Relaxed structures from a DFT study of N at the coincidence interface of Mo(110) with N-terminated WC-type TaN(0001)

They can include metastable forms and reference structures, such as a clean host or a free molecule. Learned potentials proposed many of the starting structures, and made any amorphous part.

A slab (Mo89N56Ta42), relaxed in r2SCAN with the first 43 atoms held:
187
Lattice="0 7.7175 0 -13.6428 0 0 0 0 34.03" pbc="T T F"
Ta -7.311 0.34 13.397
Ta -13.247 1.516 13.412
Ta -2.503 2.002 13.376
Ta -5.38 2.527 13.371
Ta -8.296 3.112 13.43
Ta -0.578 4.255 13.393
Ta -3.467 4.739 13.373
Ta -6.343 5.292 13.394
Ta -12.262 6.477 13.447
Ta -1.54 6.986 13.381
Ta -4.421 7.488 13.366
Ta -10.272 0.92 13.471
Ta -11.268 3.704 13.487
Ta -9.288 5.874 13.455
N -6.949 1.996 14.668
N -7.91 4.771 14.691
N -5.987 6.945 14.685
N -8.869 7.511 14.684
N -12.034 0.483 14.808
N -1.248 0.929 14.797
N -4.09 1.382 14.767
N -9.873 2.564 14.752
N -13.005 3.226 14.801
N -2.207 3.646 14.785
N -5.044 4.138 14.751
N -0.305 5.943 14.792
N -3.147 6.373 14.777
N -10.993 5.407 14.867
Mo -2.553 1.939 16.229
Mo -5.4 2.187 16.242
Mo -0.736 4.326 16.245
Mo -3.5 4.634 16.224
Mo -1.613 6.983 16.233
Mo -4.436 7.294 16.222
Mo -13.432 1.659 16.27
Mo -9.119 4.539 16.331
Mo -6.352 4.677 16.347
Mo -12.505 6.724 16.314
Mo -10.798 1.793 16.408
Mo -8.129 2.03 16.39
Mo -9.86 7.12 16.394
Mo -7.203 7.239 16.376
Mo -11.783 4.179 16.456
N -1.128 0.949 6.517
N -4.052 1.506 6.498
N -6.98 2.057 6.526
N -12.823 3.148 6.547
N -2.102 3.708 6.507
N -5.028 4.263 6.503
N -7.954 4.81 6.542
N -0.155 5.907 6.531
N -3.077 6.466 6.499
N -6.004 7.019 6.512
N -11.85 0.388 6.557
N -9.902 2.596 6.564
N -10.876 5.349 6.565
N -8.929 7.561 6.554
Ta -2.456 2.037 7.53
Ta -5.387 2.59 7.528
Ta -3.432 4.795 7.524
Ta -6.365 5.344 7.542
Ta -1.482 6.996 7.541
Ta -4.409 7.551 7.521
Ta -7.343 0.38 7.556
Ta -10.27 0.921 7.597
Ta -13.18 1.476 7.572
Ta -8.32 3.133 7.576
Ta -11.241 3.676 7.6
Ta -0.508 4.236 7.557
Ta -9.296 5.885 7.591
Ta -12.21 6.433 7.588
N -1.174 0.915 9.124
N -4.11 1.458 9.104
N -7.051 2.009 9.132
N -2.151 3.668 9.113
N -5.092 4.213 9.109
N -8.026 4.767 9.15
N -0.198 5.879 9.139
N -3.13 6.421 9.106
N -6.072 6.968 9.118
N -11.9 0.367 9.166
N -9.968 2.568 9.173
N -12.867 3.125 9.156
N -10.935 5.325 9.175
N -9 7.526 9.162
Ta -7.361 0.352 10.521
Ta -13.203 1.473 10.536
Ta -2.483 2.011 10.494
Ta -5.409 2.554 10.493
Ta -8.336 3.112 10.542
Ta -0.534 4.226 10.519
Ta -3.458 4.762 10.489
Ta -6.385 5.311 10.509
Ta -1.508 6.977 10.504
Ta -4.433 7.515 10.487
Ta -10.284 0.916 10.566
Ta -11.256 3.676 10.572
Ta -9.31 5.872 10.559
Ta -12.229 6.434 10.555
N -4.101 1.441 11.929
N -2.164 3.663 11.944
N -5.073 4.197 11.937
N -3.132 6.407 11.932
N -6.044 6.954 11.939
N -11.914 0.385 12.007
N -1.191 0.92 11.956
N -7.022 2.002 11.95
N -9.959 2.572 12.016
N -12.885 3.145 11.994
N -8.001 4.765 11.974
N -10.94 5.336 12.027
N -0.218 5.893 11.973
N -8.981 7.523 11.99
Mo -0.849 0.584 18.503
Mo -6.307 0.71 18.496
Mo -3.574 0.687 18.473
Mo -1.764 3.201 18.491
Mo -7.241 3.282 18.492
Mo -4.482 3.277 18.484
Mo -13.585 5.704 18.543
Mo -8.165 5.827 18.526
Mo -2.666 5.805 18.479
Mo -5.399 5.855 18.476
Mo -11.8 0.552 18.599
Mo -9.061 0.659 18.602
Mo -12.71 3.112 18.618
Mo -9.971 3.193 18.626
Mo -10.879 5.729 18.61
Mo -2.691 1.947 20.738
Mo -5.411 1.982 20.734
Mo -3.597 4.542 20.725
Mo -4.504 7.121 20.735
Mo -1.783 7.085 20.741
Mo -13.615 1.924 20.777
Mo -10.872 1.91 20.814
Mo -8.124 1.941 20.793
Mo -11.793 4.489 20.814
Mo -9.039 4.5 20.794
Mo -6.321 4.548 20.753
Mo -0.888 4.508 20.764
Mo -12.708 7.059 20.784
Mo -9.949 7.064 20.804
Mo -7.218 7.101 20.776
Mo -11.784 0.644 23.014
Mo -6.328 0.638 22.997
Mo -3.6 0.648 22.957
Mo -0.885 0.646 22.99
Mo -9.049 0.657 23.017
Mo -12.708 3.216 23.003
Mo -9.961 3.228 23.007
Mo -7.229 3.224 22.992
Mo -4.511 3.219 22.959
Mo -1.792 3.222 22.977
Mo -13.615 5.791 23
Mo -10.88 5.793 23.007
Mo -8.128 5.811 23.018
Mo -5.414 5.786 22.979
Mo -2.706 5.796 22.98
Mo -13.612 1.934 25.245
Mo -10.879 1.918 25.225
Mo -8.112 1.913 25.235
Mo -5.401 1.942 25.158
Mo -2.703 1.96 25.238
Mo -9.061 4.492 25.184
Mo -6.348 4.516 25.228
Mo -3.598 4.525 25.199
Mo -0.878 4.514 25.24
Mo -12.701 7.077 25.245
Mo -4.529 7.106 25.227
Mo -1.786 7.086 25.228
Mo -11.778 4.484 25.261
Mo -9.94 7.05 25.256
Mo -7.228 7.074 25.264
Mo -9.162 0.573 27.333
Mo -3.623 0.71 27.31
Mo -4.586 3.29 27.348
Mo -10.87 5.73 27.326
Mo -2.714 5.809 27.345
Mo -5.304 5.864 27.324
Mo -11.774 0.636 27.352
Mo -0.913 0.638 27.355
Mo -9.884 3.148 27.353
Mo -12.694 3.19 27.362
Mo -1.8 3.252 27.354
Mo -13.583 5.811 27.358
Mo -6.793 2.06 27.523
Mo -7.661 4.379 27.53

A slab (Mo88N57Ta42), relaxed in r2SCAN with the first 43 atoms held:
187
Lattice="0 7.7175 0 -13.6428 0 0 0 0 34.03" pbc="T T F"
Ta -7.311 0.34 13.397
Ta -13.247 1.516 13.412
Ta -2.503 2.002 13.376
Ta -5.38 2.527 13.371
Ta -8.296 3.112 13.43
Ta -0.578 4.255 13.393
Ta -3.467 4.739 13.373
Ta -6.343 5.292 13.394
Ta -12.262 6.477 13.447
Ta -1.54 6.986 13.381
Ta -4.421 7.488 13.366
Ta -10.272 0.92 13.471
Ta -11.268 3.704 13.487
Ta -9.288 5.874 13.455
N -6.949 1.996 14.668
N -7.91 4.771 14.691
N -5.987 6.945 14.685
N -8.869 7.511 14.684
N -12.034 0.483 14.808
N -1.248 0.929 14.797
N -4.09 1.382 14.767
N -9.873 2.564 14.752
N -13.005 3.226 14.801
N -2.207 3.646 14.785
N -5.044 4.138 14.751
N -0.305 5.943 14.792
N -3.147 6.373 14.777
N -10.993 5.407 14.867
Mo -2.553 1.939 16.229
Mo -5.4 2.187 16.242
Mo -0.736 4.326 16.245
Mo -3.5 4.634 16.224
Mo -1.613 6.983 16.233
Mo -4.436 7.294 16.222
Mo -13.432 1.659 16.27
Mo -9.119 4.539 16.331
Mo -6.352 4.677 16.347
Mo -12.505 6.724 16.314
Mo -10.798 1.793 16.408
Mo -8.129 2.03 16.39
Mo -9.86 7.12 16.394
Mo -7.203 7.239 16.376
Mo -11.783 4.179 16.456
N -1.131 0.949 6.517
N -4.055 1.506 6.498
N -6.983 2.056 6.526
N -12.826 3.148 6.547
N -2.105 3.708 6.507
N -5.031 4.263 6.503
N -7.957 4.809 6.543
N -0.157 5.907 6.531
N -3.08 6.466 6.5
N -6.007 7.019 6.512
N -11.853 0.388 6.557
N -9.905 2.596 6.564
N -10.879 5.349 6.565
N -8.931 7.561 6.554
Ta -2.457 2.037 7.53
Ta -5.387 2.59 7.528
Ta -3.433 4.795 7.524
Ta -6.365 5.344 7.542
Ta -1.482 6.996 7.541
Ta -4.41 7.551 7.521
Ta -7.344 0.38 7.556
Ta -10.271 0.921 7.597
Ta -13.181 1.476 7.572
Ta -8.321 3.133 7.576
Ta -11.241 3.676 7.599
Ta -0.509 4.236 7.557
Ta -9.297 5.885 7.591
Ta -12.211 6.433 7.587
N -1.173 0.915 9.124
N -4.11 1.458 9.104
N -7.05 2.009 9.132
N -2.151 3.668 9.113
N -5.091 4.213 9.109
N -8.026 4.767 9.15
N -0.197 5.879 9.139
N -3.129 6.421 9.106
N -6.071 6.968 9.118
N -11.9 0.367 9.166
N -9.968 2.568 9.173
N -12.867 3.125 9.156
N -10.934 5.325 9.175
N -8.999 7.526 9.162
Ta -7.361 0.352 10.521
Ta -13.203 1.473 10.536
Ta -2.483 2.011 10.494
Ta -5.409 2.554 10.493
Ta -8.336 3.112 10.542
Ta -0.534 4.226 10.519
Ta -3.458 4.762 10.489
Ta -6.385 5.311 10.509
Ta -1.508 6.977 10.504
Ta -4.433 7.515 10.487
Ta -10.284 0.916 10.566
Ta -11.256 3.676 10.572
Ta -9.31 5.872 10.559
Ta -12.229 6.434 10.555
N -4.101 1.441 11.929
N -2.164 3.663 11.944
N -5.073 4.197 11.937
N -3.132 6.407 11.933
N -6.044 6.954 11.939
N -11.914 0.385 12.007
N -1.191 0.92 11.956
N -7.022 2.002 11.95
N -9.959 2.572 12.016
N -12.886 3.145 11.994
N -8.001 4.765 11.974
N -10.94 5.336 12.027
N -0.218 5.893 11.973
N -8.982 7.523 11.99
Mo -0.851 0.588 18.499
Mo -6.306 0.714 18.497
Mo -3.579 0.69 18.476
Mo -1.77 3.2 18.497
Mo -7.239 3.283 18.496
Mo -4.487 3.28 18.483
Mo -13.592 5.706 18.542
Mo -8.165 5.828 18.526
Mo -2.67 5.807 18.478
Mo -5.401 5.858 18.483
Mo -11.804 0.554 18.591
Mo -9.059 0.663 18.607
Mo -12.708 3.115 18.616
Mo -9.973 3.196 18.625
Mo -10.878 5.732 18.608
Mo -5.416 1.987 20.749
Mo -2.696 1.955 20.738
Mo -3.609 4.541 20.733
Mo -4.506 7.124 20.742
Mo -1.796 7.09 20.748
Mo -13.618 1.928 20.772
Mo -10.864 1.921 20.813
Mo -8.123 1.947 20.794
Mo -11.795 4.496 20.806
Mo -9.028 4.502 20.791
Mo -6.314 4.547 20.759
Mo -0.889 4.51 20.759
Mo -12.708 7.068 20.776
Mo -9.952 7.07 20.791
Mo -7.215 7.105 20.771
Mo -11.789 0.646 23.003
Mo -0.882 0.646 22.972
Mo -9.037 0.675 23.016
Mo -6.31 0.671 23.007
Mo -3.617 0.659 22.981
Mo -12.704 3.219 22.99
Mo -9.966 3.229 23.005
Mo -7.211 3.242 23.032
Mo -4.509 3.22 22.999
Mo -1.805 3.225 22.979
Mo -13.62 5.796 22.982
Mo -10.873 5.798 22.99
Mo -8.145 5.797 22.991
Mo -5.428 5.788 22.992
Mo -2.698 5.787 22.968
Mo -13.605 1.944 25.221
Mo -10.88 1.934 25.244
Mo -2.681 1.924 25.197
Mo -8.149 2.001 25.216
Mo -11.786 4.53 25.217
Mo -9.041 4.508 25.243
Mo -0.868 4.504 25.214
Mo -12.698 7.085 25.23
Mo -9.968 7.094 25.227
Mo -7.226 7.069 25.172
Mo -4.471 7.056 25.172
Mo -1.777 7.081 25.218
Mo -6.321 4.542 25.27
Mo -3.624 4.503 25.252
Mo -5.463 1.937 25.38
N -7.006 1.032 26.694
Mo -8.98 0.535 27.265
Mo -3.483 0.668 27.349
Mo -8.264 5.737 27.334
Mo -2.64 5.825 27.322
Mo -11.786 0.608 27.366
Mo -0.856 0.694 27.35
Mo -12.643 3.223 27.37
Mo -4.285 3.215 27.377
Mo -10.108 3.256 27.356
Mo -1.8 3.255 27.356
Mo -13.62 5.781 27.35
Mo -10.867 5.797 27.371
Mo -5.875 7.309 27.374

A slab (Mo88N57Ta42), relaxed in r2SCAN with the first 43 atoms held:
187
Lattice="0 7.7175 0 -13.6428 0 0 0 0 34.03" pbc="T T F"
Ta -7.311 0.34 13.397
Ta -13.247 1.516 13.412
Ta -2.503 2.002 13.376
Ta -5.38 2.527 13.371
Ta -8.296 3.112 13.43
Ta -0.578 4.255 13.393
Ta -3.467 4.739 13.373
Ta -6.343 5.292 13.394
Ta -12.262 6.477 13.447
Ta -1.54 6.986 13.381
Ta -4.421 7.488 13.366
Ta -10.272 0.92 13.471
Ta -11.268 3.704 13.487
Ta -9.288 5.874 13.455
N -6.949 1.996 14.668
N -7.91 4.771 14.691
N -5.987 6.945 14.685
N -8.869 7.511 14.684
N -12.034 0.483 14.808
N -1.248 0.929 14.797
N -4.09 1.382 14.767
N -9.873 2.564 14.752
N -13.005 3.226 14.801
N -2.207 3.646 14.785
N -5.044 4.138 14.751
N -0.305 5.943 14.792
N -3.147 6.373 14.777
N -10.993 5.407 14.867
Mo -2.553 1.939 16.229
Mo -5.4 2.187 16.242
Mo -0.736 4.326 16.245
Mo -3.5 4.634 16.224
Mo -1.613 6.983 16.233
Mo -4.436 7.294 16.222
Mo -13.432 1.659 16.27
Mo -9.119 4.539 16.331
Mo -6.352 4.677 16.347
Mo -12.505 6.724 16.314
Mo -10.798 1.793 16.408
Mo -8.129 2.03 16.39
Mo -9.86 7.12 16.394
Mo -7.203 7.239 16.376
Mo -11.783 4.179 16.456
N -1.131 0.95 6.517
N -4.055 1.507 6.498
N -6.983 2.057 6.526
N -12.826 3.148 6.547
N -2.105 3.709 6.507
N -5.031 4.264 6.503
N -7.957 4.81 6.543
N -0.157 5.908 6.531
N -3.08 6.467 6.5
N -6.007 7.019 6.512
N -11.853 0.389 6.557
N -9.905 2.596 6.564
N -10.879 5.349 6.565
N -8.931 7.561 6.554
Ta -2.457 2.037 7.529
Ta -5.387 2.59 7.528
Ta -3.433 4.795 7.524
Ta -6.365 5.345 7.542
Ta -1.482 6.996 7.541
Ta -4.41 7.552 7.521
Ta -7.344 0.38 7.556
Ta -10.271 0.921 7.597
Ta -13.181 1.476 7.572
Ta -8.321 3.133 7.576
Ta -11.241 3.676 7.599
Ta -0.509 4.236 7.557
Ta -9.297 5.885 7.591
Ta -12.211 6.434 7.588
N -1.173 0.915 9.124
N -4.11 1.458 9.104
N -7.05 2.009 9.132
N -2.151 3.668 9.113
N -5.091 4.213 9.109
N -8.026 4.767 9.15
N -0.197 5.879 9.14
N -3.129 6.421 9.106
N -6.071 6.968 9.118
N -11.9 0.367 9.166
N -9.968 2.568 9.173
N -12.867 3.125 9.156
N -10.934 5.325 9.175
N -8.999 7.526 9.162
Ta -7.361 0.352 10.521
Ta -13.203 1.473 10.536
Ta -2.483 2.011 10.494
Ta -5.409 2.554 10.493
Ta -8.336 3.112 10.542
Ta -0.534 4.226 10.519
Ta -3.458 4.762 10.489
Ta -6.385 5.311 10.509
Ta -1.508 6.977 10.504
Ta -4.433 7.515 10.487
Ta -10.284 0.916 10.566
Ta -11.256 3.676 10.572
Ta -9.31 5.872 10.559
Ta -12.229 6.434 10.555
N -4.101 1.441 11.929
N -2.164 3.663 11.943
N -5.073 4.197 11.937
N -3.132 6.407 11.933
N -6.044 6.954 11.939
N -11.914 0.385 12.007
N -1.191 0.92 11.956
N -7.023 2.002 11.95
N -9.959 2.572 12.016
N -12.885 3.145 11.994
N -8.001 4.765 11.974
N -10.94 5.336 12.027
N -0.218 5.893 11.973
N -8.982 7.523 11.99
Mo -0.846 0.587 18.497
Mo -6.307 0.712 18.499
Mo -3.58 0.688 18.474
Mo -1.772 3.201 18.493
Mo -7.241 3.282 18.498
Mo -4.488 3.28 18.483
Mo -13.591 5.704 18.541
Mo -8.165 5.826 18.53
Mo -2.668 5.807 18.476
Mo -5.403 5.855 18.479
Mo -11.8 0.554 18.597
Mo -9.058 0.662 18.604
Mo -12.708 3.118 18.617
Mo -9.97 3.195 18.624
Mo -10.876 5.73 18.611
Mo -5.421 1.982 20.746
Mo -2.693 1.953 20.73
Mo -3.61 4.54 20.734
Mo -4.508 7.12 20.738
Mo -1.794 7.089 20.743
Mo -13.626 1.929 20.763
Mo -10.866 1.917 20.808
Mo -8.128 1.944 20.794
Mo -11.79 4.482 20.806
Mo -9.03 4.5 20.803
Mo -6.322 4.543 20.769
Mo -0.885 4.512 20.756
Mo -12.701 7.064 20.783
Mo -9.949 7.062 20.796
Mo -7.216 7.098 20.774
Mo -6.334 0.636 22.999
Mo -3.613 0.647 22.962
Mo -0.887 0.65 22.973
Mo -11.812 0.665 22.97
Mo -9.037 0.663 22.994
Mo -12.699 3.221 22.996
Mo -9.947 3.236 23.032
Mo -7.215 3.239 23.039
Mo -4.513 3.207 22.976
Mo -1.801 3.224 22.974
Mo -13.622 5.796 22.985
Mo -10.866 5.784 23.002
Mo -8.143 5.796 23.038
Mo -5.436 5.786 22.998
Mo -2.693 5.788 22.955
Mo -10.061 7.134 25.103
Mo -4.474 7.078 25.133
Mo -8.144 1.92 25.223
Mo -13.608 1.957 25.228
Mo -2.68 1.951 25.195
Mo -3.608 4.52 25.22
Mo -0.873 4.523 25.225
Mo -12.716 7.088 25.227
Mo -1.79 7.109 25.233
Mo -5.447 1.896 25.256
Mo -10.868 1.958 25.261
Mo -6.275 4.449 25.265
Mo -11.777 4.53 25.25
Mo -7.243 6.959 25.316
Mo -8.984 4.514 25.362
N -8.885 6.25 26.631
Mo -8.903 0.545 27.255
Mo -11.81 0.616 27.326
Mo -10.037 3.051 27.341
Mo -4.324 3.307 27.345
Mo -10.804 5.807 27.288
Mo -2.692 5.861 27.308
Mo -3.631 0.715 27.373
Mo -0.85 0.703 27.364
Mo -12.696 3.271 27.368
Mo -1.778 3.258 27.357
Mo -13.617 5.794 27.359
Mo -5.753 7.187 27.444
Mo -6.655 1.762 27.552

A slab (Mo88N57Ta42), relaxed in r2SCAN with the first 43 atoms held:
187
Lattice="0 7.7175 0 -13.6428 0 0 0 0 34.03" pbc="T T F"
Ta -7.311 0.34 13.397
Ta -13.247 1.516 13.412
Ta -2.503 2.002 13.376
Ta -5.38 2.527 13.371
Ta -8.296 3.112 13.43
Ta -0.578 4.255 13.393
Ta -3.467 4.739 13.373
Ta -6.343 5.292 13.394
Ta -12.262 6.477 13.447
Ta -1.54 6.986 13.381
Ta -4.421 7.488 13.366
Ta -10.272 0.92 13.471
Ta -11.268 3.704 13.487
Ta -9.288 5.874 13.455
N -6.949 1.996 14.668
N -7.91 4.771 14.691
N -5.987 6.945 14.685
N -8.869 7.511 14.684
N -12.034 0.483 14.808
N -1.248 0.929 14.797
N -4.09 1.382 14.767
N -9.873 2.564 14.752
N -13.005 3.226 14.801
N -2.207 3.646 14.785
N -5.044 4.138 14.751
N -0.305 5.943 14.792
N -3.147 6.373 14.777
N -10.993 5.407 14.867
Mo -2.553 1.939 16.229
Mo -5.4 2.187 16.242
Mo -0.736 4.326 16.245
Mo -3.5 4.634 16.224
Mo -1.613 6.983 16.233
Mo -4.436 7.294 16.222
Mo -13.432 1.659 16.27
Mo -9.119 4.539 16.331
Mo -6.352 4.677 16.347
Mo -12.505 6.724 16.314
Mo -10.798 1.793 16.408
Mo -8.129 2.03 16.39
Mo -9.86 7.12 16.394
Mo -7.203 7.239 16.376
Mo -11.783 4.179 16.456
N -1.132 0.95 6.517
N -4.057 1.507 6.498
N -6.984 2.057 6.526
N -12.827 3.149 6.547
N -2.106 3.709 6.507
N -5.032 4.264 6.503
N -7.958 4.81 6.543
N -0.159 5.908 6.531
N -3.081 6.467 6.499
N -6.008 7.02 6.512
N -11.854 0.389 6.557
N -9.906 2.597 6.564
N -10.88 5.35 6.565
N -8.932 7.562 6.554
Ta -2.457 2.038 7.529
Ta -5.388 2.59 7.528
Ta -3.433 4.795 7.524
Ta -6.365 5.344 7.542
Ta -1.483 6.996 7.541
Ta -4.41 7.552 7.521
Ta -7.344 0.38 7.556
Ta -10.271 0.921 7.597
Ta -13.181 1.476 7.572
Ta -8.321 3.134 7.576
Ta -11.241 3.676 7.599
Ta -0.509 4.237 7.557
Ta -9.297 5.886 7.591
Ta -12.211 6.434 7.587
N -1.173 0.915 9.124
N -4.109 1.458 9.104
N -7.05 2.009 9.132
N -2.151 3.668 9.113
N -5.091 4.213 9.109
N -8.026 4.767 9.15
N -0.197 5.879 9.139
N -3.129 6.421 9.105
N -6.071 6.968 9.118
N -11.9 0.367 9.166
N -9.968 2.568 9.173
N -12.867 3.125 9.156
N -10.934 5.325 9.175
N -8.999 7.526 9.162
Ta -7.361 0.352 10.521
Ta -13.203 1.473 10.536
Ta -2.483 2.011 10.493
Ta -5.409 2.554 10.493
Ta -8.336 3.112 10.542
Ta -0.533 4.226 10.519
Ta -3.458 4.762 10.489
Ta -6.385 5.311 10.509
Ta -1.508 6.977 10.504
Ta -4.433 7.515 10.487
Ta -10.284 0.916 10.566
Ta -11.256 3.676 10.572
Ta -9.31 5.872 10.559
Ta -12.229 6.434 10.555
N -4.101 1.441 11.929
N -2.164 3.663 11.944
N -5.073 4.196 11.937
N -3.132 6.407 11.933
N -6.044 6.954 11.939
N -11.914 0.385 12.007
N -1.191 0.92 11.956
N -7.023 2.002 11.95
N -9.959 2.572 12.016
N -12.885 3.145 11.994
N -8.001 4.765 11.974
N -10.94 5.336 12.027
N -0.218 5.894 11.973
N -8.981 7.523 11.99
Mo -0.85 0.591 18.502
Mo -6.311 0.711 18.5
Mo -3.582 0.69 18.474
Mo -1.769 3.202 18.491
Mo -7.245 3.281 18.498
Mo -4.487 3.282 18.484
Mo -13.586 5.707 18.544
Mo -8.168 5.826 18.53
Mo -2.667 5.81 18.474
Mo -5.404 5.857 18.481
Mo -11.801 0.554 18.594
Mo -9.064 0.657 18.606
Mo -12.708 3.114 18.617
Mo -9.974 3.193 18.63
Mo -10.876 5.73 18.611
Mo -5.425 1.983 20.741
Mo -2.7 1.951 20.735
Mo -3.614 4.541 20.729
Mo -4.508 7.121 20.727
Mo -1.796 7.09 20.73
Mo -13.614 1.923 20.77
Mo -10.862 1.916 20.82
Mo -8.131 1.947 20.801
Mo -11.789 4.493 20.811
Mo -9.032 4.5 20.798
Mo -6.327 4.548 20.759
Mo -0.891 4.509 20.757
Mo -12.704 7.065 20.775
Mo -9.953 7.072 20.805
Mo -7.225 7.104 20.773
Mo -6.324 0.646 22.991
Mo -11.781 0.657 23.026
Mo -9.042 0.657 23.038
Mo -3.615 0.655 22.956
Mo -0.886 0.652 22.972
Mo -12.705 3.21 22.986
Mo -9.964 3.217 23.041
Mo -7.238 3.225 23.029
Mo -4.521 3.227 22.973
Mo -1.802 3.227 22.963
Mo -13.64 5.813 22.959
Mo -10.863 5.802 22.996
Mo -8.149 5.778 23.032
Mo -5.435 5.787 22.991
Mo -2.713 5.801 22.963
Mo -11.881 4.582 25.093
Mo -5.423 1.941 25.232
Mo -2.692 1.935 25.201
Mo -13.606 1.963 25.239
Mo -3.604 4.509 25.221
Mo -0.902 4.52 25.209
Mo -7.23 7.044 25.242
Mo -12.692 7.117 25.236
Mo -4.503 7.069 25.212
Mo -1.786 7.099 25.204
Mo -8.102 1.893 25.25
Mo -9.072 4.421 25.323
Mo -6.346 4.48 25.274
Mo -9.954 7.071 25.259
Mo -10.822 1.974 25.369
N -10.706 3.734 26.627
Mo -9.028 0.476 27.341
Mo -6.247 0.599 27.329
Mo -12.598 3.22 27.293
Mo -4.421 3.23 27.327
Mo -10.855 5.705 27.303
Mo -13.62 5.763 27.318
Mo -8.125 5.904 27.348
Mo -5.369 5.866 27.328
Mo -11.852 0.538 27.352
Mo -3.583 0.683 27.352
Mo -0.899 0.703 27.355
Mo -1.806 3.239 27.358
Mo -2.669 5.834 27.35
